Relaxed surfaces of Mn4GeGa (P4/nmm)

Miller indices refer to the conventional cell with roughly a = 3.8 Å, c = 11.1 Å. A slab's termination, or an adsorbate's site, needn't be the most stable one. Unless it was free, the lattice is the bulk crystal's, which may come from another functional.

A (100) slab (12 Ga, 12 Ge and 48 Mn atoms), relaxed in r2SCAN:
72
Lattice="3.8938 0 0 0 22.1538 0 0 0 24.0144" pbc="T T F"
Ga 0 5.493 6.983
Mn 1.947 7.376 6.972
Mn 1.947 11.029 6.953
Ga 0 16.57 6.983
Mn 1.947 18.453 6.972
Mn 1.947 22.106 6.953
Mn 1.947 3.698 7.052
Mn 1.947 14.775 7.052
Mn 0 1.885 7.209
Ge 0 9.214 7.18
Mn 0 12.962 7.209
Ge 0 20.291 7.18
Ga 1.947 5.566 9.013
Ga 1.947 16.643 9.013
Mn 0 0.007 9.07
Ge 1.947 1.854 9.104
Mn 0 3.775 9.089
Mn 0 7.309 9.067
Mn 1.947 9.206 9.076
Mn 0 11.084 9.07
Ge 1.947 12.931 9.104
Mn 0 14.852 9.089
Mn 0 18.386 9.067
Mn 1.947 20.283 9.076
Mn 0 1.86 11.034
Mn 1.947 3.735 11.049
Ga 0 5.524 11.023
Mn 1.947 7.329 11.037
Ge 0 9.219 11.03
Mn 1.947 11.074 11.044
Mn 0 12.937 11.034
Mn 1.947 14.811 11.049
Ga 0 16.601 11.023
Mn 1.947 18.406 11.037
Ge 0 20.296 11.03
Mn 1.947 22.151 11.044
Mn 0 0.003 12.971
Ge 1.947 1.858 12.984
Mn 0 3.748 12.978
Ga 1.947 5.553 12.991
Mn 0 7.342 12.966
Mn 1.947 9.217 12.98
Mn 0 11.08 12.971
Ge 1.947 12.935 12.984
Mn 0 14.825 12.978
Ga 1.947 16.629 12.991
Mn 0 18.419 12.966
Mn 1.947 20.294 12.98
Mn 0 1.871 14.939
Mn 1.947 3.767 14.948
Mn 1.947 7.302 14.926
Ge 0 9.222 14.911
Mn 1.947 11.07 14.945
Mn 0 12.947 14.939
Mn 1.947 14.844 14.948
Mn 1.947 18.379 14.926
Ge 0 20.299 14.911
Mn 1.947 22.147 14.945
Ga 0 5.51 15.002
Ga 0 16.587 15.002
Ge 1.947 1.863 16.834
Mn 1.947 9.192 16.806
Ge 1.947 12.94 16.834
Mn 1.947 20.269 16.806
Mn 0 3.701 17.043
Ga 1.947 5.584 17.032
Mn 0 7.378 16.963
Mn 0 14.778 17.043
Ga 1.947 16.661 17.032
Mn 0 18.455 16.963
Mn 0 0.048 17.062
Mn 0 11.125 17.062

A (001) slab (4 Ga, 4 Ge and 16 Mn atoms, net moment 1.8 μB), relaxed in r2SCAN with the first 12 atoms held:
24
Lattice="3.8938 0 0 0 3.8938 0 0 0 34.5619" pbc="T T F"
Mn 0 0 12.724
Mn 1.947 1.947 12.724
Ga 1.947 0 14.521
Ga 0 1.947 14.548
Mn 0 0 16.345
Mn 1.947 1.947 16.345
Ge 1.947 0 18.224
Mn 0 1.947 18.217
Mn 0 0 20.073
Mn 1.947 1.947 20.073
Mn 1.947 0 21.929
Ge 0 1.947 21.922
Mn 0 1.947 7.063
Ge 1.947 0 7.158
Mn 0 0 8.963
Mn 1.947 1.947 8.963
Mn 1.947 0 10.855
Ge 0 1.947 10.859
Mn 0 0 23.819
Mn 1.947 1.947 23.819
Ga 1.947 0 25.621
Ga 0 1.947 25.633
Mn 0 0 27.516
Mn 1.947 1.947 27.516

A (111) slab (16 Ga, 16 Ge and 64 Mn atoms), relaxed in r2SCAN:
96
Lattice="5.5066 0 0 0 22.8279 0 0 0 24.0945" pbc="T T F"
Mn 4.13 1.48 7.128
Mn 1.377 12.894 7.128
Ge 1.377 1.36 7.182
Mn 2.756 7.13 7.177
Mn 5.504 7.13 7.177
Ge 4.13 12.774 7.182
Mn 0.003 18.544 7.177
Mn 2.75 18.544 7.177
Ga 4.13 4.955 7.766
Ga 1.377 16.369 7.766
Ga 1.377 5.075 7.933
Mn 0.007 10.641 7.921
Mn 2.746 10.641 7.921
Ga 4.13 16.489 7.933
Mn 2.76 22.055 7.921
Mn 5.5 22.055 7.921
Mn 0.022 2.983 8.827
Mn 2.732 2.983 8.827
Mn 2.775 14.397 8.827
Mn 5.485 14.397 8.827
Mn 1.377 8.583 8.914
Ge 4.13 8.603 8.893
Ge 1.377 20.017 8.893
Mn 4.13 19.997 8.914
Mn 1.377 0.795 9.79
Ge 4.13 0.803 9.8
Ge 1.377 12.217 9.8
Mn 4.13 12.209 9.79
Mn 2.755 6.47 9.877
Mn 5.505 6.47 9.877
Mn 0.002 17.884 9.877
Mn 2.751 17.884 9.877
Ga 1.377 4.371 10.668
Ga 4.13 4.396 10.66
Mn 0.006 10.062 10.695
Mn 2.747 10.062 10.695
Ga 1.377 15.809 10.66
Ga 4.13 15.785 10.668
Mn 2.76 21.476 10.695
Mn 5.5 21.476 10.695
Mn 2.758 2.324 11.585
Mn 5.502 2.324 11.585
Mn 4.13 7.943 11.639
Ge 1.377 7.957 11.648
Mn 0.005 13.738 11.585
Mn 2.749 13.738 11.585
Mn 1.377 19.356 11.639
Ge 4.13 19.371 11.648
Ge 1.377 0.136 12.446
Ge 4.13 11.55 12.446
Mn 4.13 0.151 12.456
Mn 2.758 5.769 12.51
Mn 5.502 5.769 12.51
Mn 1.377 11.565 12.456
Mn 0.005 17.183 12.51
Mn 2.749 17.183 12.51
Ga 1.377 3.722 13.426
Ga 4.13 3.698 13.434
Mn 2.76 9.445 13.399
Mn 5.5 9.445 13.399
Ga 1.377 15.112 13.434
Ga 4.13 15.136 13.426
Mn 0.006 20.859 13.399
Mn 2.747 20.859 13.399
Mn 2.755 1.623 14.217
Mn 5.505 1.623 14.217
Mn 0.002 13.037 14.217
Mn 2.751 13.037 14.217
Mn 1.377 7.298 14.304
Ge 4.13 7.29 14.294
Ge 1.377 18.704 14.294
Mn 4.13 18.712 14.304
Ge 1.377 10.904 15.202
Mn 4.13 10.924 15.181
Mn 1.377 22.338 15.181
Ge 4.13 22.318 15.202
Mn 0.022 5.11 15.268
Mn 2.732 5.11 15.268
Mn 2.775 16.524 15.268
Mn 5.485 16.524 15.268
Ga 1.377 3.018 16.161
Mn 2.76 8.866 16.173
Mn 5.5 8.866 16.173
Ga 4.13 14.432 16.161
Mn 0.007 20.28 16.173
Mn 2.746 20.28 16.173
Ga 4.13 3.138 16.329
Ga 1.377 14.552 16.329
Mn 2.756 0.963 16.918
Mn 5.504 0.963 16.918
Ge 1.377 6.733 16.912
Mn 0.003 12.377 16.918
Mn 2.75 12.377 16.918
Ge 4.13 18.147 16.912
Mn 4.13 6.613 16.966
Mn 1.377 18.027 16.966

A (201) slab (12 Ga, 12 Ge and 48 Mn atoms), relaxed in r2SCAN:
72
Lattice="3.8938 0 0 0 22.4933 0 0 0 25.7849" pbc="T T F"
Mn 0 10.917 7.291
Mn 0 1.701 7.613
Ge 1.947 12.613 7.569
Mn 0 14.433 7.638
Mn 1.947 3.524 7.702
Ga 1.947 16.268 7.924
Ga 0 5.275 8.001
Mn 0 18.043 8.242
Mn 1.947 7.076 8.332
Mn 1.947 19.851 8.711
Ge 0 8.823 8.827
Mn 0 21.696 8.777
Ge 1.947 1.129 9.245
Mn 1.947 10.496 9.206
Mn 0 12.375 9.515
Mn 0 3.155 9.701
Mn 1.947 14.188 9.75
Ga 0 15.91 9.924
Ga 1.947 4.927 10.003
Mn 1.947 17.673 10.242
Mn 0 6.635 10.394
Ge 0 19.586 10.559
Mn 1.947 8.422 10.789
Mn 1.947 21.467 10.821
Mn 0 0.827 11.116
Mn 0 10.24 11.138
Ge 1.947 12.041 11.433
Mn 1.947 2.69 11.549
Mn 0 13.902 11.7
Ga 0 4.474 11.948
Ga 1.947 15.671 11.92
Mn 0 17.437 12.183
Mn 1.947 6.246 12.342
Mn 1.947 19.296 12.441
Ge 0 8.075 12.721
Mn 0 21.149 12.752
Mn 1.947 9.895 13.034
Ge 1.947 0.475 13.064
Mn 0 11.748 13.344
Mn 0 2.304 13.442
Mn 1.947 13.606 13.603
Ga 1.947 4.076 13.837
Ga 0 15.372 13.866
Mn 1.947 17.141 14.086
Mn 0 5.86 14.235
Ge 0 19.002 14.353
Mn 1.947 20.803 14.647
Mn 1.947 7.722 14.668
Mn 0 0.128 14.997
Mn 0 9.576 14.964
Ge 1.947 11.457 15.227
Mn 1.947 1.915 15.391
Mn 0 13.37 15.544
Ga 0 3.623 15.781
Ga 1.947 15.133 15.862
Mn 0 16.856 16.035
Mn 1.947 5.396 16.083
Mn 1.947 18.668 16.271
Ge 0 7.421 16.539
Mn 0 20.548 16.58
Mn 1.947 9.347 17.008
Ge 1.947 22.221 16.958
Mn 0 11.192 17.075
Mn 0 1.474 17.453
Mn 1.947 13.001 17.544
Ga 1.947 3.275 17.784
Ga 0 14.776 17.861
Mn 0 5.027 18.082
Mn 1.947 16.61 18.147
Mn 1.947 6.849 18.171
Ge 0 18.431 18.217
Mn 1.947 20.127 18.495
